Relaxed surfaces of SiZn3Al6P4Se8 (I-42m)

Miller indices refer to the conventional cell with roughly a = 5.5 Å, c = 32.8 Å. A slab's termination, or an adsorbate's site, needn't be the most stable one. Unless it was free, the lattice is the bulk crystal's, which may come from another functional.

A (001) slab (12 Al, 8 P, 16 Se, 2 Si and 6 Zn atoms), relaxed in r2SCAN with the first 22 atoms held:
44
Lattice="5.4399 0 0 0 10.8798 0 0 0 30.5562" pbc="T T F"
Se 1.293 1.293 11.268
Se 4.147 4.147 11.268
Se 1.293 6.733 11.268
Se 4.147 9.587 11.268
Zn 2.72 2.72 12.675
Zn 2.72 8.16 12.675
Se 4.186 1.254 14.013
Se 1.254 4.186 14.013
Se 4.186 6.694 14.013
Se 1.254 9.626 14.013
Al 2.72 0 15.463
Al 0 2.72 15.463
Al 2.72 5.44 15.463
Al 0 8.16 15.463
P 1.4 1.4 16.832
P 4.039 4.039 16.832
P 1.4 6.84 16.832
P 4.039 9.479 16.832
Zn 0 0 18.131
Si 2.72 2.72 18.131
Zn 0 5.44 18.131
Si 2.72 8.16 18.131
Zn 5.432 10.872 8.094
Se 1.38 4.067 8.315
Se 4.048 6.8 8.314
Se 3.86 1.577 8.369
Se 1.565 9.287 8.368
Al 2.714 5.434 9.732
Al 0.088 2.873 9.823
Al 5.338 7.992 9.825
Al 2.712 10.871 9.88
P 4.067 6.874 19.414
P 1.372 9.445 19.414
P 3.991 1.387 19.456
P 1.449 4.052 19.456
Al 0.001 2.719 20.732
Al 2.678 5.611 20.804
Al 2.762 10.707 20.804
Al 0 8.159 20.886
Se 1.117 1.118 22.253
Zn 2.723 2.718 22.328
Se 4.326 4.321 22.253
Se 1.274 6.722 22.29
Se 4.165 9.595 22.29

A (106) slab (36 Al, 24 P, 48 Se, 6 Si and 18 Zn atoms), relaxed in r2SCAN with the first 44 atoms held:
132
Lattice="5.4399 0 0 0 46.5801 0 0 0 23.8446" pbc="T T F"
Se 1.466 0.153 10.851
Se 1.254 11.85 10.902
P 1.4 19.423 10.92
Al 2.72 21.381 10.881
Zn 2.72 25.276 10.894
Se 1.293 27.28 10.862
Se 1.427 31.249 10.947
P 1.32 42.77 10.863
Al 2.72 44.671 10.881
Se 1.427 3.896 10.957
Al 2.72 5.927 10.952
Se 1.293 7.865 11.043
Zn 2.72 9.868 11.01
Al 2.72 13.764 11.024
P 1.4 15.722 10.984
Si 2.72 17.572 10.952
Se 1.254 23.295 11.003
Al 2.72 29.217 10.952
Al 2.72 37.054 11.024
P 1.32 38.955 11.042
Zn 2.72 40.862 10.952
Se 1.466 34.991 11.053
Zn 0 0.081 12.834
Se 4.013 2.084 12.802
P 4.039 17.574 12.803
Al 0 19.475 12.821
Se 4.186 21.538 12.792
Se 3.974 33.234 12.842
Al 0 42.765 12.821
Al 0 4.021 12.893
Se 4.147 6.053 12.888
Zn 0 15.666 12.893
Se 4.147 25.28 12.897
Al 0 27.312 12.893
P 4.12 37.106 12.924
Si 0 38.957 12.893
P 4.12 40.807 12.861
Se 3.974 44.679 12.943
Se 4.186 9.795 12.994
Al 0 11.858 12.964
P 4.039 13.759 12.982
Se 4.013 29.249 12.983
Zn 0 31.252 12.951
Al 0 35.148 12.964
Se 1.604 11.762 6.34
Se 1.61 26.982 6.333
P 1.296 0.009 6.811
P 1.295 19.598 6.801
Se 1.209 7.935 6.943
P 1.329 23.193 6.864
Se 1.375 34.942 6.895
Se 1.568 3.953 6.951
Se 1.165 15.708 6.969
Se 1.252 30.992 7.002
P 1.087 42.778 7.032
Se 1.41 38.835 7.168
Al 2.477 25.14 7.39
Zn 2.396 28.872 7.422
Al 2.392 1.873 7.523
Al 2.335 9.869 7.457
Zn 2.459 13.57 7.45
Zn 2.381 44.684 7.47
Al 2.295 17.698 7.587
Si 2.316 21.354 7.603
Al 2.342 33.061 7.625
Al 2.283 40.934 7.63
Al 0.109 46.566 8.802
Zn 0.103 3.999 8.853
Se 3.988 5.92 8.883
Zn 0.078 19.469 8.933
P 4.078 21.372 8.947
Al 0.058 23.265 8.873
Se 4.254 25.369 8.925
Zn 0.155 35.222 8.95
Se 3.959 37.014 8.946
Al 0.002 7.837 8.967
Se 4.143 9.949 8.998
Se 4.163 28.983 9.049
Al 5.378 31.056 9.04
Al 5.431 38.945 9.033
Si 0.003 42.788 8.966
P 4.146 44.632 8.991
Se 4.154 1.938 9.096
Se 4.197 13.595 9.093
Al 5.398 15.655 9.098
P 4.041 17.597 9.096
P 4.129 40.915 9.055
Se 4.112 33.045 9.151
Se 1.434 8.011 14.749
Se 1.392 23.484 14.694
P 1.321 38.932 14.749
Al 2.679 40.874 14.747
Se 1.423 0 14.847
P 1.409 15.614 14.789
Al 2.711 17.584 14.812
Al 2.658 25.473 14.804
Se 1.443 27.546 14.795
Se 1.477 42.934 14.752
Al 2.722 2.112 14.878
P 1.426 11.897 14.854
Si 2.723 13.741 14.878
Se 1.239 19.515 14.899
Zn 2.875 21.307 14.895
Se 1.534 31.16 14.92
P 1.358 35.157 14.898
Zn 2.798 37.06 14.912
Se 1.268 4.029 14.961
Zn 2.823 5.949 14.992
Al 2.829 9.963 15.043
Al 2.778 33.263 14.972
Al 5.003 15.595 16.214
Al 5.062 23.468 16.219
Si 5.036 35.175 16.241
Al 5.112 8.075 16.321
Al 5.015 38.831 16.258
Al 5.055 0.08 16.388
Zn 5.101 11.845 16.375
Zn 5.116 27.657 16.423
Zn 5.179 42.959 16.395
Al 5.197 31.389 16.455
Se 4.13 17.694 16.676
P 3.807 13.751 16.812
Se 3.972 25.536 16.843
Se 3.929 2.014 16.901
Se 4.288 5.995 16.893
Se 4.094 21.587 16.95
Se 3.885 40.821 16.875
P 4.016 9.94 17.034
P 4.049 33.336 16.981
P 4.015 36.931 17.044
Se 4.329 29.547 17.512
Se 4.324 44.766 17.505

A (001) slab (12 Al, 8 P, 16 Se, 2 Si and 6 Zn atoms), relaxed in r2SCAN with the first 18 atoms held:
44
Lattice="5.4399 0 0 0 10.8798 0 0 0 29.1495" pbc="T T F"
Zn 2.72 2.72 11.268
Zn 2.72 8.16 11.268
Se 4.186 1.254 12.606
Se 1.254 4.186 12.606
Se 4.186 6.694 12.606
Se 1.254 9.626 12.606
Al 2.72 0 14.057
Al 0 2.72 14.057
Al 2.72 5.44 14.057
Al 0 8.16 14.057
P 1.4 1.4 15.426
P 4.039 4.039 15.426
P 1.4 6.84 15.426
P 4.039 9.479 15.426
Zn 0 0 16.724
Si 2.72 2.72 16.724
Zn 0 5.44 16.724
Si 2.72 8.16 16.724
Se 3.941 1.512 6.85
Se 1.515 9.353 6.853
Se 0.878 4.562 6.996
Se 4.558 6.324 6.998
Al 2.723 10.877 8.235
Al 5.246 2.656 8.397
Al 0.197 8.221 8.4
Al 2.718 5.441 8.493
Se 1.299 1.339 9.75
Se 4.146 9.539 9.755
Se 4.113 4.15 9.917
Se 1.325 6.726 9.924
P 3.99 1.388 18.048
P 1.45 4.052 18.047
P 4.066 6.875 18.006
P 1.374 9.445 18.006
Al 0.001 2.72 19.323
Al 2.679 5.609 19.395
Al 2.76 10.71 19.397
Al 0.001 8.16 19.477
Se 1.114 1.119 20.847
Se 4.325 4.322 20.843
Zn 2.72 2.72 20.925
Se 1.277 6.724 20.884
Se 4.166 9.596 20.884
Zn 1.548 9.27 23.567

A (107) slab (18 Al, 12 P, 24 Se, 3 Si and 9 Zn atoms), relaxed in r2SCAN with the first 22 atoms held:
66
Lattice="5.4399 0 0 -2.7199 25.2706 0 0 0 24.2778" pbc="T T F"
Se 1.427 3.437 10.547
Al 2.72 5.463 10.698
Se 1.293 7.388 10.937
Zn 2.72 9.388 11.059
Se 1.254 11.372 11.103
Al 2.72 13.27 11.371
P 1.4 15.226 11.482
Si 2.72 17.073 11.592
P 1.4 18.921 11.703
Al 2.72 20.877 11.813
Se 1.254 22.775 12.082
Zn 2.72 24.759 12.126
Se 4.013 1.489 12.247
Al 0 3.414 12.486
Se 4.147 5.439 12.638
Se 4.186 9.163 13.031
Al 0 11.221 13.16
P -1.4 13.116 13.324
Zn 0 15.024 13.381
P -1.4 16.933 13.438
Al 0 18.827 13.602
Se -1.254 20.886 13.731
Se 1.591 11.603 6.569
Se 1.211 7.714 6.856
Al 2.324 9.627 7.514
Se 1.169 15.52 7.48
P 1.292 19.429 7.625
Se 4.353 1.575 7.693
Zn 2.442 13.349 7.801
P 1.335 23.008 7.981
Al 2.302 17.47 8.243
Si 2.35 21.131 8.501
Se 3.953 5.543 8.605
Al 2.5 24.957 8.612
Zn -0.311 3.444 8.9
Al 0.008 7.47 8.869
Se 4.142 9.559 9.042
Se -1.247 13.24 9.425
Al -0.042 15.299 9.598
P -1.396 17.233 9.74
Zn 0.06 19.125 9.739
P -1.361 21.022 9.872
Al 0.029 22.949 9.983
Se -1.167 25.031 10.158
Se -1.283 24.544 14.096
Al 2.707 1.377 14.331
Se 1.275 3.278 14.525
Se 1.413 7.27 14.65
Zn 2.811 5.225 14.792
P 1.425 11.132 15.046
Al 2.822 9.185 15.102
Si 2.719 12.972 15.217
P 1.407 14.851 15.269
Al 2.709 16.821 15.441
Zn 2.471 20.8 15.425
Se 1.221 18.739 15.668
Al 2.365 24.52 15.686
Al -0.346 7.196 16.248
Se 3.953 1.155 16.302
Zn -0.346 10.966 16.556
Se 4.283 5.081 16.655
Al -0.442 14.733 16.694
Se 1.707 22.569 16.68
P 4.012 9.019 17.076
P 3.81 12.84 17.139
Se -1.321 16.788 17.313

A (105) slab (18 Al, 12 P, 24 Se, 3 Si and 9 Zn atoms), relaxed in r2SCAN with the first 24 atoms held:
66
Lattice="5.4399 0 0 -2.7199 21.472 0 0 0 26.3361" pbc="T T F"
Se 1.427 4.407 10.947
Se 1.466 0.67 11.18
Al 0 20.091 11.395
P -1.4 18.195 11.549
Zn 0 16.304 11.811
P -1.4 14.412 12.072
Al 0 12.517 12.226
Se -1.254 10.466 12.442
Se 4.147 6.729 12.675
Se 4.013 2.769 12.948
Al 0 4.706 12.863
Zn 0 0.776 13.161
Se 1.254 20.285 13.449
Al 2.72 18.368 13.5
P 1.4 16.421 13.717
Si 2.72 14.581 13.916
P 1.4 12.741 14.115
Al 2.72 10.794 14.331
Se 1.254 8.878 14.383
Zn 2.72 6.914 14.67
Se 1.293 4.922 14.883
Al 2.72 2.984 14.968
Se 1.427 0.961 15.156
Se -1.254 18.696 15.389
Se 1.596 4.15 6.928
P 1.299 0.18 7.169
Al 2.377 2.118 7.67
P -1.631 17.875 7.736
Zn -0.346 19.809 8.003
Se -1.312 13.966 8.219
Se -1.226 10.2 8.351
Al -0.437 16.084 8.494
Se 4.024 6.248 8.719
Zn 0.113 4.244 8.771
Al 0.098 0.323 9.136
Al -0.336 8.301 9.173
Se 4.133 2.293 9.274
P 1.425 19.893 9.519
Si 2.72 18.047 9.656
P 1.41 16.195 9.92
Al 2.711 14.218 10.071
Se 1.251 12.311 10.182
Zn 2.838 10.441 10.28
Al 2.717 6.371 10.733
Se 1.431 8.393 10.727
Al 0.003 16.679 15.599
P -1.373 14.744 15.767
Zn 0.06 12.87 16.07
P -1.357 10.969 16.279
Al 0.042 9.064 16.474
Se 4.266 6.975 16.662
Se 4.158 3.353 16.88
Al -0.048 1.302 17.019
Se 1.392 20.761 17.128
Al 2.341 14.735 17.293
Zn 2.861 18.663 17.483
Si 2.373 11.099 17.661
Se 1.198 16.76 17.743
Al 2.489 7.33 18.16
P 1.302 12.908 18.216
Zn 2.398 3.605 18.476
P 1.329 9.336 18.477
Al -0.387 20.896 18.632
Se 1.239 1.518 19.086
Se 1.614 5.602 19.387
Se -1.324 19.037 19.501
